Relaxed structures from a DFT study of H at the coincidence interface of Mo(001) with TiN(001)

They can include metastable forms and reference structures, such as a clean host or a free molecule. Learned potentials proposed many of the starting structures, and made any amorphous part.

A periodic cell (HMo74N36Ti36), relaxed in r2SCAN with the first 26 atoms held:
147
Lattice="6.3013 6.3013 0 -6.3013 6.3013 0 -0.3913 -0.3913 23.6406" pbc="T T T"
Ti 0.128 2.231 19.224
N -2.032 6.373 19.151
Ti 2.118 4.221 19.257
N -4.114 4.291 19.339
Ti 0.077 6.375 19.267
Ti -2.03 8.482 19.267
Ti 2.101 8.51 19.252
Ti 0.106 10.506 19.252
Ti -2.035 4.213 19.351
N 0.045 4.298 19.352
N 4.235 4.281 19.358
N 2.178 6.338 19.358
Ti -4.191 6.37 19.351
Ti 4.269 6.372 19.354
N 0.043 8.448 19.354
N -4.107 8.45 19.352
N 0.029 0.049 19.465
N -2.054 2.132 19.465
Mo -3.588 4.816 21.495
Mo -0.289 4.812 21.5
Mo 2.977 5.08 21.509
Mo -3.592 8.115 21.5
Mo -0.277 8.128 21.508
Mo -0.518 1.585 21.584
Mo 3.044 7.966 21.555
Mo -0.438 11.449 21.555
Mo 0.068 2.171 0.987
Mo -3.087 5.317 0.975
Mo 0.056 5.321 0.969
Mo 3.195 5.297 0.977
Mo -3.081 8.458 0.971
Mo 0.049 8.452 0.971
Mo 3.192 8.468 0.992
Mo 0.065 11.595 0.991
Mo -1.519 3.742 2.522
Mo 1.635 3.735 2.514
Mo -4.661 6.882 2.52
Mo -1.517 6.885 2.505
Mo 1.626 6.882 2.522
Mo -1.519 10.027 2.52
Mo 1.631 10.032 2.53
Mo 4.782 6.882 2.569
Mo 0.059 2.16 4.11
Mo -3.093 5.308 4.127
Mo 0.057 5.318 4.123
Mo 3.207 5.306 4.128
Mo -3.085 8.459 4.123
Mo 0.057 8.457 4.134
Mo 3.2 8.46 4.133
Mo 0.058 11.601 4.13
Mo -1.524 3.74 5.661
Mo 1.642 3.742 5.66
Mo -4.661 6.874 5.658
Mo -1.52 6.881 5.688
Mo 1.638 6.88 5.692
Mo 4.773 6.872 5.679
Mo -1.52 10.036 5.686
Mo 1.634 10.034 5.69
Mo 0.057 2.167 7.177
Mo -3.088 5.308 7.275
Mo 0.06 5.347 7.279
Mo 3.21 5.306 7.275
Mo -3.057 8.452 7.274
Mo 0.057 8.456 7.259
Mo 3.178 8.452 7.279
Mo 0.059 11.569 7.271
Mo -1.402 3.619 8.733
Mo 1.523 3.611 8.736
Mo -4.796 7.007 8.717
Mo 4.919 7.004 8.74
Mo -1.617 10.123 8.845
Mo 1.736 10.124 8.847
Mo -1.609 6.795 8.869
Mo 1.733 6.786 8.867
Mo 0.071 8.445 10.012
H -5.892 6.705 10.361
Mo 0.042 2.319 10.578
Mo 0.062 5.665 10.608
Mo -2.706 8.464 10.633
Mo 2.844 8.458 10.619
Mo 0.039 11.059 10.721
Mo -2.191 4.395 10.998
Mo 2.302 4.395 10.998
Mo -4.03 6.222 11.002
Mo 4.145 6.208 11
Ti 0.058 8.463 12.571
N 0.059 6.348 12.827
N -2.056 8.461 12.834
N 2.175 8.458 12.846
N 0.055 2.166 12.896
N 0.055 10.562 12.874
Ti 0.059 0.122 12.99
Ti -1.99 2.161 12.973
Ti 2.104 2.167 12.984
Ti -4.194 4.196 13.017
Ti 0.059 4.213 12.98
N -2.047 4.266 13.022
N 2.163 4.268 13.031
N -4.145 6.361 13.023
Ti -1.986 6.421 12.989
Ti 2.105 6.421 13.001
N 4.26 6.361 13.03
Ti -1.994 10.503 13.022
Ti -4.149 6.365 15.047
N -2.045 6.36 15.04
Ti 0.06 6.389 15.05
Ti -2.017 8.463 15.049
N 0.06 8.461 15.031
N -2.053 2.162 15.088
Ti 0.058 2.163 15.119
N -4.141 4.264 15.075
Ti -2.04 4.257 15.051
N 0.056 4.275 15.077
Ti 2.153 4.26 15.072
N 4.259 4.265 15.078
N -6.244 6.352 15.092
N 2.162 6.363 15.069
Ti 4.265 6.37 15.065
N -4.132 8.462 15.077
Ti 2.135 8.462 15.074
Ti 0.059 10.536 15.064
Ti 0.04 0.058 17.246
Ti -2.046 2.144 17.248
N 0.056 2.161 17.19
Ti -4.126 4.28 17.182
N -2.044 4.25 17.208
Ti 0.038 4.283 17.199
N 2.159 4.263 17.187
Ti 4.26 4.289 17.2
N -4.155 6.361 17.207
Ti -2.049 6.356 17.186
N 0.065 6.365 17.181
Ti 2.184 6.364 17.199
N 4.262 6.367 17.226
Ti -4.124 8.443 17.197
Ti 0.046 8.449 17.201
N -2.04 8.471 17.183
N 2.159 8.464 17.185
N 0.059 10.563 17.184
Mo -1.912 6.492 22.944
Mo 1.241 3.344 22.988
Mo -1.909 3.367 23.025
Mo -5.037 6.496 23.024
Mo 1.222 6.497 22.986
Mo -1.907 9.627 22.986
Mo 1.232 9.636 22.997
Mo 4.383 6.487 23.174

A periodic cell (HMo74N36Ti36), relaxed in r2SCAN with the first 26 atoms held:
147
Lattice="6.3013 6.3013 0 -6.3013 6.3013 0 -0.3913 -0.3913 23.6406" pbc="T T T"
Ti 0.128 2.231 19.224
N -2.032 6.373 19.151
Ti 2.118 4.221 19.257
N -4.114 4.291 19.339
Ti 0.077 6.375 19.267
Ti -2.03 8.482 19.267
Ti 2.101 8.51 19.252
Ti 0.106 10.506 19.252
Ti -2.035 4.213 19.351
N 0.045 4.298 19.352
N 4.235 4.281 19.358
N 2.178 6.338 19.358
Ti -4.191 6.37 19.351
Ti 4.269 6.372 19.354
N 0.043 8.448 19.354
N -4.107 8.45 19.352
N 0.029 0.049 19.465
N -2.054 2.132 19.465
Mo -3.588 4.816 21.495
Mo -0.289 4.812 21.5
Mo 2.977 5.08 21.509
Mo -3.592 8.115 21.5
Mo -0.277 8.128 21.508
Mo -0.518 1.585 21.584
Mo 3.044 7.966 21.555
Mo -0.438 11.449 21.555
Mo 0.068 2.175 0.984
Mo -3.088 5.322 0.971
Mo 0.053 5.325 0.965
Mo 3.193 5.3 0.974
Mo -3.082 8.463 0.968
Mo 0.047 8.456 0.968
Mo 3.19 8.473 0.989
Mo 0.063 11.6 0.988
Mo -1.522 3.75 2.516
Mo 1.631 3.742 2.511
Mo -4.664 6.889 2.518
Mo -1.52 6.892 2.5
Mo 1.623 6.889 2.514
Mo -1.523 10.035 2.517
Mo 1.628 10.04 2.524
Mo 4.778 6.89 2.566
Mo 0.054 2.17 4.106
Mo -3.096 5.318 4.119
Mo 0.055 5.326 4.117
Mo 3.204 5.315 4.122
Mo -3.09 8.468 4.121
Mo 0.052 8.468 4.127
Mo 3.196 8.469 4.128
Mo 0.055 11.611 4.126
Mo -1.531 3.754 5.651
Mo 1.639 3.752 5.656
Mo -4.668 6.888 5.655
Mo -1.524 6.895 5.681
Mo 1.631 6.893 5.674
Mo 4.767 6.885 5.672
Mo -1.526 10.049 5.687
Mo 1.626 10.047 5.679
Mo 0.065 2.163 7.175
Mo 0.052 8.472 7.248
Mo -3.106 5.333 7.26
Mo 3.203 5.314 7.272
Mo 0.051 5.359 7.265
Mo -3.055 8.471 7.277
Mo 3.171 8.466 7.258
Mo 0.04 11.596 7.267
Mo -1.36 3.648 8.703
Mo 1.507 3.626 8.735
Mo -4.786 7.009 8.732
Mo 4.897 7.031 8.742
Mo 1.712 6.792 8.824
Mo 1.675 10.139 8.82
Mo -1.607 6.81 8.861
Mo -1.611 10.135 8.864
H -2.986 3.392 9.684
Mo 0.043 8.478 10.035
Mo 0.086 2.152 10.543
Mo -2.75 8.467 10.602
Mo 0.054 11.262 10.613
Mo 0.066 5.736 10.669
Mo 2.629 8.367 10.796
Mo -2.145 4.395 11.024
Mo 2.285 4.402 10.996
Mo -4.004 6.22 10.996
Mo 4.107 6.253 11.007
Ti 0.061 8.456 12.615
N -2.06 8.461 12.83
N 0.056 10.579 12.846
N 0.059 2.154 12.889
N 0.062 6.344 12.856
N 2.161 8.449 12.899
Ti 0.058 0.111 12.972
Ti -1.984 2.162 12.994
Ti 2.106 2.161 12.979
Ti -4.202 4.207 13.013
Ti 0.064 4.2 12.988
N -2.04 4.261 13.036
N 2.163 4.26 13.03
N -4.139 6.356 13.019
Ti -1.981 6.421 12.997
Ti 2.105 6.392 13.037
N 4.263 6.357 13.039
Ti -1.98 10.503 13
Ti -2.038 4.255 15.05
Ti -4.147 6.363 15.05
N -2.045 6.358 15.047
N 0.057 8.462 15.029
N -2.052 2.158 15.097
Ti 0.057 2.158 15.123
Ti 2.158 4.249 15.075
N -4.141 4.262 15.075
N 0.059 4.269 15.081
N 4.26 4.262 15.07
N -6.241 6.35 15.09
Ti 0.057 6.384 15.057
N 2.163 6.357 15.087
Ti 4.27 6.361 15.072
N -4.131 8.457 15.076
Ti -2.018 8.465 15.052
Ti 2.135 8.459 15.061
Ti 0.057 10.539 15.074
Ti 0.042 0.056 17.25
Ti -2.047 2.142 17.25
N 0.057 2.158 17.192
N -2.044 4.248 17.21
Ti -4.126 4.279 17.187
Ti 0.038 4.28 17.199
N 2.16 4.26 17.189
Ti 4.261 4.287 17.202
N -4.155 6.359 17.209
Ti -2.05 6.354 17.189
N 0.065 6.363 17.186
Ti 2.185 6.362 17.204
N 4.264 6.365 17.229
Ti -4.123 8.441 17.199
Ti 0.046 8.45 17.202
N -2.04 8.469 17.182
N 2.159 8.463 17.185
N 0.06 10.563 17.185
Mo -1.914 6.494 22.942
Mo 1.241 3.347 22.985
Mo -1.91 3.369 23.023
Mo -5.039 6.498 23.022
Mo 1.22 6.5 22.983
Mo -1.907 9.63 22.983
Mo 1.231 9.638 22.994
Mo 4.383 6.488 23.172

A periodic cell (HMo74N36Ti36), relaxed in r2SCAN with the first 26 atoms held:
147
Lattice="6.3013 6.3013 0 -6.3013 6.3013 0 -0.3913 -0.3913 23.6406" pbc="T T T"
Ti 0.128 2.231 19.224
N -2.032 6.373 19.151
Ti 2.118 4.221 19.257
N -4.114 4.291 19.339
Ti 0.077 6.375 19.267
Ti -2.03 8.482 19.267
Ti 2.101 8.51 19.252
Ti 0.106 10.506 19.252
Ti -2.035 4.213 19.351
N 0.045 4.298 19.352
N 4.235 4.281 19.358
N 2.178 6.338 19.358
Ti -4.191 6.37 19.351
Ti 4.269 6.372 19.354
N 0.043 8.448 19.354
N -4.107 8.45 19.352
N 0.029 0.049 19.465
N -2.054 2.132 19.465
Mo -3.588 4.816 21.495
Mo -0.289 4.812 21.5
Mo 2.977 5.08 21.509
Mo -3.592 8.115 21.5
Mo -0.277 8.128 21.508
Mo -0.518 1.585 21.584
Mo 3.044 7.966 21.555
Mo -0.438 11.449 21.555
Mo 0.067 2.167 0.985
Mo -3.09 5.314 0.972
Mo 0.052 5.317 0.966
Mo 3.193 5.292 0.973
Mo 0.046 8.448 0.967
Mo -3.082 8.455 0.968
Mo 3.19 8.465 0.99
Mo 0.063 11.591 0.988
Mo -1.523 3.737 2.518
Mo 1.631 3.73 2.51
Mo -4.665 6.877 2.519
Mo -1.521 6.88 2.5
Mo 1.621 6.877 2.515
Mo -1.523 10.022 2.517
Mo 1.628 10.028 2.524
Mo 4.778 6.877 2.564
Mo 0.054 2.154 4.106
Mo -3.097 5.303 4.122
Mo 0.053 5.311 4.118
Mo 3.203 5.3 4.12
Mo -3.091 8.453 4.121
Mo 0.051 8.452 4.127
Mo 3.195 8.454 4.128
Mo 0.054 11.595 4.125
Mo -1.532 3.733 5.656
Mo 1.635 3.733 5.653
Mo -4.666 6.868 5.656
Mo -1.527 6.874 5.684
Mo 1.627 6.872 5.675
Mo 4.766 6.864 5.667
Mo -1.525 10.028 5.684
Mo 1.628 10.027 5.679
Mo 0.063 2.159 7.175
Mo 0.05 8.447 7.247
Mo -3.098 5.305 7.276
Mo 0.038 5.328 7.267
Mo 3.191 5.288 7.256
Mo -3.057 8.452 7.277
Mo 3.169 8.456 7.259
Mo 0.051 11.565 7.266
Mo -1.405 3.594 8.737
Mo 1.512 3.613 8.735
Mo -4.793 6.997 8.731
Mo 4.939 6.977 8.707
Mo 1.669 6.783 8.82
Mo 1.711 10.129 8.828
Mo -1.61 6.789 8.867
Mo -1.613 10.117 8.858
H 3.311 7.215 9.684
Mo 0.042 8.46 10.03
Mo 0.085 2.16 10.543
Mo 0.059 5.673 10.623
Mo -2.753 8.462 10.6
Mo 0.056 11.202 10.66
Mo 2.641 8.549 10.793
Mo -2.194 4.368 11.001
Mo 2.298 4.401 10.999
Mo -4.018 6.221 10.994
Mo 4.157 6.227 11.033
Ti 0.063 8.471 12.61
N 0.059 6.347 12.832
N -2.06 8.464 12.83
N 0.06 2.16 12.89
N 2.161 8.472 12.896
N 0.06 10.581 12.869
Ti 0.061 0.118 12.986
Ti -1.984 2.159 12.995
Ti 2.106 2.165 12.979
Ti -4.201 4.228 13.035
Ti 0.061 4.206 12.976
N -2.039 4.267 13.027
N 2.164 4.267 13.029
N -4.139 6.364 13.021
Ti -1.98 6.425 12.99
Ti 2.103 6.414 13.015
N 4.263 6.362 13.05
Ti -1.982 10.505 13.007
N -2.044 6.363 15.04
Ti 0.059 6.386 15.048
N 0.058 8.465 15.029
N -2.052 2.163 15.097
Ti 0.057 2.166 15.123
N -4.139 4.269 15.085
Ti -2.034 4.26 15.053
N 0.059 4.275 15.077
Ti 2.156 4.257 15.07
N 4.259 4.267 15.077
N -6.241 6.356 15.094
Ti -4.145 6.371 15.055
N 2.162 6.364 15.076
Ti 4.267 6.367 15.07
N -4.13 8.463 15.076
Ti -2.017 8.467 15.052
Ti 2.136 8.469 15.06
Ti 0.055 10.54 15.082
Ti 0.041 0.059 17.249
N 0.057 2.162 17.192
Ti -4.124 4.281 17.187
N -2.043 4.251 17.209
Ti 0.039 4.284 17.2
N 2.159 4.263 17.187
Ti 4.26 4.289 17.204
N -4.154 6.363 17.211
Ti -2.048 6.357 17.187
N 0.066 6.366 17.183
Ti 2.184 6.364 17.204
N 4.263 6.368 17.229
Ti -4.122 8.445 17.199
Ti 0.046 8.45 17.201
N -2.039 8.472 17.182
N 2.159 8.464 17.185
N 0.059 10.565 17.188
Ti -2.047 2.145 17.251
Mo -1.914 6.49 22.942
Mo 1.24 3.341 22.985
Mo -1.91 3.366 23.023
Mo -5.039 6.493 23.023
Mo 1.22 6.494 22.983
Mo -1.908 9.626 22.983
Mo 1.231 9.633 22.994
Mo 4.383 6.484 23.171

A periodic cell (HMo74N36Ti36), relaxed in r2SCAN with the first 26 atoms held:
147
Lattice="6.3013 6.3013 0 -6.3013 6.3013 0 -0.3913 -0.3913 23.6406" pbc="T T T"
Ti 0.128 2.231 19.224
N -2.032 6.373 19.151
Ti 2.118 4.221 19.257
N -4.114 4.291 19.339
Ti 0.077 6.375 19.267
Ti -2.03 8.482 19.267
Ti 2.101 8.51 19.252
Ti 0.106 10.506 19.252
Ti -2.035 4.213 19.351
N 0.045 4.298 19.352
N 4.235 4.281 19.358
N 2.178 6.338 19.358
Ti -4.191 6.37 19.351
Ti 4.269 6.372 19.354
N 0.043 8.448 19.354
N -4.107 8.45 19.352
N 0.029 0.049 19.465
N -2.054 2.132 19.465
Mo -3.588 4.816 21.495
Mo -0.289 4.812 21.5
Mo 2.977 5.08 21.509
Mo -3.592 8.115 21.5
Mo -0.277 8.128 21.508
Mo -0.518 1.585 21.584
Mo 3.044 7.966 21.555
Mo -0.438 11.449 21.555
Mo 0.064 2.171 0.984
Mo -3.092 5.319 0.971
Mo 0.05 5.322 0.967
Mo 3.19 5.298 0.973
Mo -3.086 8.461 0.968
Mo 0.044 8.454 0.967
Mo 3.186 8.47 0.988
Mo 0.06 11.597 0.989
Mo -1.527 3.745 2.516
Mo 1.627 3.738 2.51
Mo -4.668 6.885 2.519
Mo -1.524 6.888 2.499
Mo 1.618 6.885 2.514
Mo -1.528 10.03 2.517
Mo 1.624 10.036 2.526
Mo 4.774 6.885 2.567
Mo 0.049 2.165 4.106
Mo -3.103 5.312 4.119
Mo 0.048 5.32 4.119
Mo 3.198 5.309 4.122
Mo -3.096 8.462 4.119
Mo 0.046 8.463 4.127
Mo 3.19 8.462 4.126
Mo 0.049 11.605 4.128
Mo -1.539 3.746 5.651
Mo 1.63 3.748 5.654
Mo -4.676 6.881 5.655
Mo -1.533 6.889 5.674
Mo 1.624 6.886 5.674
Mo 4.762 6.876 5.673
Mo -1.531 10.044 5.687
Mo 1.62 10.039 5.686
Mo 0.054 2.153 7.175
Mo 0.041 8.46 7.248
Mo -3.113 5.325 7.259
Mo 0.051 5.347 7.261
Mo 3.2 5.31 7.272
Mo -3.077 8.477 7.267
Mo 3.159 8.466 7.264
Mo 0.047 11.574 7.278
Mo -1.429 3.578 8.703
Mo 1.489 3.624 8.738
Mo -4.791 7.005 8.731
Mo 4.894 7.011 8.737
Mo -1.621 6.848 8.827
Mo 1.726 6.806 8.823
Mo -1.619 10.127 8.866
Mo 1.713 10.127 8.856
H -1.173 5.201 9.686
Mo 0.049 8.484 10.033
Mo 0.059 2.123 10.543
Mo -2.748 8.468 10.612
Mo 0.055 11.267 10.6
Mo 2.788 8.457 10.666
Mo 0.154 5.894 10.797
Mo -2.181 4.359 11.023
Mo 2.269 4.417 11.001
Mo -4.01 6.217 10.997
Mo 4.121 6.237 11.002
Ti 0.069 8.465 12.614
N -2.059 8.463 12.828
N 0.058 2.153 12.889
N 0.07 6.363 12.888
N 2.177 8.458 12.871
N 0.057 10.581 12.85
Ti 0.058 0.11 12.976
Ti -1.985 2.158 12.986
Ti 2.104 2.163 12.976
Ti -4.204 4.2 13.009
Ti 0.059 4.201 12.996
N -2.043 4.26 13.035
N 2.164 4.259 13.035
N -4.139 6.357 13.02
Ti -1.989 6.422 13
Ti 2.129 6.419 13.037
N 4.261 6.359 13.035
Ti -1.982 10.502 13
N -2.043 6.361 15.045
Ti 0.065 6.386 15.038
Ti -2.019 8.467 15.049
N 0.06 8.466 15.03
N -2.05 2.159 15.094
Ti 0.063 2.163 15.122
N -4.139 4.265 15.076
Ti -2.04 4.254 15.05
N 0.059 4.272 15.084
Ti 2.158 4.251 15.071
N 4.262 4.265 15.07
N -6.241 6.352 15.09
Ti -4.15 6.362 15.05
N 2.166 6.362 15.087
Ti 4.272 6.363 15.076
N -4.13 8.459 15.076
Ti 2.137 8.469 15.084
Ti 0.059 10.539 15.078
Ti 0.042 0.056 17.249
Ti -2.045 2.144 17.248
N 0.058 2.16 17.192
Ti -4.124 4.28 17.187
N -2.043 4.25 17.21
Ti 0.039 4.283 17.2
N 2.16 4.262 17.188
Ti 4.261 4.288 17.201
N -4.154 6.361 17.209
Ti -2.05 6.356 17.189
N 0.066 6.365 17.183
Ti 2.187 6.363 17.204
N 4.264 6.366 17.23
Ti -4.121 8.441 17.2
N -2.039 8.47 17.183
Ti 0.045 8.45 17.202
N 2.16 8.464 17.189
N 0.06 10.563 17.185
Mo -1.916 6.493 22.941
Mo 1.24 3.344 22.986
Mo -1.911 3.368 23.023
Mo -5.041 6.497 23.022
Mo 1.219 6.498 22.983
Mo -1.909 9.628 22.984
Mo 1.23 9.637 22.994
Mo 4.381 6.488 23.172

A periodic cell (HMo74N36Ti36), relaxed in r2SCAN with the first 26 atoms held:
147
Lattice="6.3013 6.3013 0 -6.3013 6.3013 0 -0.3913 -0.3913 23.6406" pbc="T T T"
Ti 0.128 2.231 19.224
N -2.032 6.373 19.151
Ti 2.118 4.221 19.257
N -4.114 4.291 19.339
Ti 0.077 6.375 19.267
Ti -2.03 8.482 19.267
Ti 2.101 8.51 19.252
Ti 0.106 10.506 19.252
Ti -2.035 4.213 19.351
N 0.045 4.298 19.352
N 4.235 4.281 19.358
N 2.178 6.338 19.358
Ti -4.191 6.37 19.351
Ti 4.269 6.372 19.354
N 0.043 8.448 19.354
N -4.107 8.45 19.352
N 0.029 0.049 19.465
N -2.054 2.132 19.465
Mo -3.588 4.816 21.495
Mo -0.289 4.812 21.5
Mo 2.977 5.08 21.509
Mo -3.592 8.115 21.5
Mo -0.277 8.128 21.508
Mo -0.518 1.585 21.584
Mo 3.044 7.966 21.555
Mo -0.438 11.449 21.555
Mo 0.068 2.171 0.987
Mo -3.087 5.318 0.974
Mo 0.055 5.322 0.969
Mo 3.194 5.298 0.976
Mo -3.082 8.459 0.971
Mo 0.049 8.453 0.97
Mo 3.191 8.469 0.992
Mo 0.065 11.597 0.991
Mo -1.52 3.744 2.521
Mo 1.634 3.737 2.513
Mo -4.662 6.884 2.521
Mo -1.518 6.887 2.504
Mo 1.624 6.884 2.522
Mo -1.52 10.029 2.522
Mo 1.631 10.035 2.529
Mo 4.78 6.884 2.57
Mo 0.058 2.163 4.112
Mo -3.094 5.311 4.124
Mo 0.056 5.319 4.122
Mo 3.205 5.308 4.127
Mo -3.087 8.461 4.123
Mo 0.054 8.459 4.134
Mo 3.198 8.461 4.131
Mo 0.056 11.603 4.131
Mo -1.524 3.742 5.662
Mo 1.64 3.744 5.66
Mo -4.665 6.88 5.661
Mo -1.52 6.885 5.686
Mo 1.636 6.883 5.69
Mo 4.772 6.876 5.681
Mo -1.522 10.041 5.691
Mo 1.634 10.039 5.691
Mo 0.056 2.16 7.183
Mo -3.091 5.313 7.261
Mo 0.058 5.348 7.279
Mo 3.207 5.308 7.271
Mo -3.058 8.463 7.278
Mo 0.055 8.46 7.255
Mo 3.173 8.461 7.275
Mo 0.058 11.578 7.276
Mo -1.393 3.614 8.734
Mo 1.509 3.613 8.735
Mo -4.79 7.01 8.732
Mo 4.905 7.008 8.739
Mo 1.746 10.148 8.827
Mo -1.633 6.773 8.865
Mo 1.731 6.785 8.86
Mo -1.619 10.135 8.862
Mo 0.039 8.444 9.965
Mo 0.057 2.156 10.553
Mo 0.063 5.686 10.632
Mo -2.728 8.466 10.624
Mo 2.876 8.454 10.6
Mo 0.051 11.28 10.598
H 1.196 9.597 10.822
Mo -2.168 4.395 10.997
Mo 2.279 4.385 11.002
Mo -4.009 6.235 10.998
Mo 4.126 6.228 11.005
Ti 0.054 8.456 12.519
N 0.059 6.354 12.827
N -2.051 8.463 12.824
N 0.056 2.158 12.893
N 2.172 8.458 12.861
N 0.054 10.576 12.862
Ti 0.057 0.114 12.973
Ti -1.989 2.16 12.975
Ti 2.102 2.162 12.985
Ti -4.201 4.202 13.02
Ti 0.059 4.204 12.985
N -2.045 4.264 13.02
N 2.161 4.263 13.029
N -4.141 6.359 13.02
Ti -1.981 6.423 12.997
Ti 2.101 6.424 13.01
N 4.257 6.359 13.031
Ti -1.98 10.504 13.008
Ti -2.038 4.254 15.047
Ti -4.151 6.365 15.047
N -2.044 6.36 15.042
Ti 0.062 6.39 15.046
Ti -2.013 8.467 15.046
N 0.059 8.463 15.041
N -2.054 2.16 15.088
Ti 0.058 2.162 15.123
N -4.139 4.265 15.075
N 0.057 4.275 15.078
Ti 2.154 4.255 15.066
N 4.26 4.266 15.072
N -6.244 6.351 15.089
N 2.163 6.363 15.073
Ti 4.265 6.367 15.065
N -4.13 8.46 15.077
Ti 2.131 8.464 15.079
Ti 0.058 10.535 15.078
Ti 0.041 0.058 17.248
Ti -2.046 2.144 17.247
N 0.056 2.16 17.191
N -2.044 4.25 17.208
Ti -4.125 4.28 17.179
Ti 0.039 4.282 17.198
N 2.159 4.262 17.185
Ti 4.26 4.289 17.199
N -4.155 6.361 17.208
Ti -2.05 6.355 17.185
N 0.065 6.365 17.182
Ti 2.184 6.363 17.197
N 4.263 6.367 17.227
Ti -4.123 8.443 17.197
Ti 0.045 8.449 17.201
N -2.04 8.47 17.181
N 2.159 8.463 17.187
N 0.059 10.563 17.187
Mo -1.912 6.494 22.945
Mo 1.241 3.345 22.988
Mo -1.909 3.368 23.024
Mo -5.038 6.497 23.024
Mo 1.223 6.498 22.987
Mo -1.907 9.629 22.987
Mo 1.232 9.637 22.997
Mo 4.384 6.488 23.174

A periodic cell (HMo74N36Ti36), relaxed in r2SCAN with the first 26 atoms held:
147
Lattice="6.3013 6.3013 0 -6.3013 6.3013 0 -0.3913 -0.3913 23.6406" pbc="T T T"
Ti 0.128 2.231 19.224
N -2.032 6.373 19.151
Ti 2.118 4.221 19.257
N -4.114 4.291 19.339
Ti 0.077 6.375 19.267
Ti -2.03 8.482 19.267
Ti 2.101 8.51 19.252
Ti 0.106 10.506 19.252
Ti -2.035 4.213 19.351
N 0.045 4.298 19.352
N 4.235 4.281 19.358
N 2.178 6.338 19.358
Ti -4.191 6.37 19.351
Ti 4.269 6.372 19.354
N 0.043 8.448 19.354
N -4.107 8.45 19.352
N 0.029 0.049 19.465
N -2.054 2.132 19.465
Mo -3.588 4.816 21.495
Mo -0.289 4.812 21.5
Mo 2.977 5.08 21.509
Mo -3.592 8.115 21.5
Mo -0.277 8.128 21.508
Mo -0.518 1.585 21.584
Mo 3.044 7.966 21.555
Mo -0.438 11.449 21.555
Mo 0.065 2.176 0.987
Mo -3.091 5.323 0.975
Mo 0.052 5.326 0.969
Mo 3.191 5.302 0.975
Mo -3.085 8.464 0.971
Mo 0.045 8.458 0.97
Mo 3.188 8.474 0.992
Mo 0.062 11.601 0.991
Mo 1.629 3.743 2.513
Mo -1.524 3.751 2.521
Mo -4.666 6.89 2.522
Mo -1.522 6.893 2.505
Mo 1.62 6.89 2.521
Mo -1.524 10.035 2.52
Mo 1.626 10.041 2.531
Mo 4.776 6.891 2.569
Mo 0.052 2.17 4.112
Mo -3.098 5.318 4.127
Mo 0.051 5.327 4.121
Mo 3.2 5.317 4.124
Mo -3.092 8.468 4.123
Mo 0.051 8.467 4.134
Mo 3.193 8.469 4.131
Mo 0.052 11.611 4.131
Mo -1.531 3.751 5.662
Mo 1.633 3.752 5.659
Mo -4.67 6.887 5.664
Mo -1.528 6.892 5.688
Mo 1.629 6.893 5.688
Mo 4.767 6.886 5.678
Mo 1.628 10.047 5.693
Mo -1.528 10.05 5.688
Mo 0.053 2.169 7.183
Mo -3.098 5.32 7.275
Mo 3.201 5.318 7.258
Mo 0.051 5.357 7.278
Mo -3.065 8.471 7.275
Mo 0.048 8.469 7.254
Mo 3.166 8.471 7.277
Mo 0.052 11.587 7.276
Mo -1.396 3.621 8.733
Mo 1.504 3.623 8.735
Mo -4.793 7.016 8.734
Mo 4.9 7.02 8.738
Mo -1.636 10.155 8.83
Mo -1.62 6.797 8.864
Mo 1.743 6.777 8.862
Mo 1.731 10.145 8.858
Mo 0.078 8.455 9.965
Mo 0.051 2.165 10.553
Mo 0.058 5.694 10.632
Mo -2.77 8.465 10.596
Mo 2.837 8.467 10.627
Mo 0.061 11.291 10.592
H -1.082 9.606 10.819
Mo -2.169 4.384 11.001
Mo 2.277 4.407 11.001
Mo -4.015 6.23 10.997
Mo 4.118 6.245 11.005
Ti 0.064 8.46 12.519
N 0.055 6.358 12.826
N -2.059 8.465 12.844
N 2.164 8.465 12.84
N 0.051 2.162 12.893
N 0.055 10.58 12.862
Ti 0.054 0.118 12.973
Ti -1.991 2.163 12.982
Ti 2.1 2.167 12.978
Ti -4.21 4.204 13.008
Ti 0.058 4.208 12.985
N -2.047 4.267 13.021
N 2.159 4.269 13.029
N -4.144 6.363 13.018
Ti -1.985 6.429 12.997
Ti 2.098 6.427 13.011
N 4.254 6.364 13.033
Ti -1.987 10.511 13.019
Ti -2.041 4.257 15.047
Ti -4.152 6.366 15.046
N -2.048 6.363 15.042
Ti 0.057 6.393 15.047
N 0.058 8.466 15.041
N -2.057 2.164 15.09
Ti 0.057 2.164 15.123
N -4.143 4.268 15.071
N 0.054 4.277 15.078
Ti 2.15 4.258 15.066
N 4.256 4.27 15.076
N -6.245 6.354 15.089
N 2.16 6.366 15.072
Ti 4.264 6.371 15.067
N -4.132 8.462 15.075
Ti -2.017 8.469 15.053
Ti 2.127 8.469 15.073
Ti 0.056 10.538 15.079
Ti 0.04 0.059 17.248
Ti -2.047 2.145 17.247
N 0.056 2.162 17.191
Ti -4.126 4.281 17.18
N -2.045 4.251 17.207
Ti 0.037 4.283 17.198
N 2.157 4.263 17.186
Ti 4.258 4.29 17.198
N -4.156 6.363 17.208
Ti -2.051 6.357 17.185
N 0.064 6.366 17.182
Ti 2.183 6.364 17.198
N 4.262 6.368 17.227
Ti -4.125 8.444 17.197
N -2.041 8.472 17.184
Ti 0.045 8.451 17.201
N 2.158 8.465 17.184
N 0.058 10.565 17.187
Mo -1.915 6.496 22.945
Mo 1.24 3.347 22.987
Mo -1.911 3.371 23.025
Mo -5.04 6.499 23.024
Mo 1.22 6.501 22.986
Mo -1.909 9.631 22.986
Mo 1.23 9.64 22.998
Mo 4.382 6.49 23.174
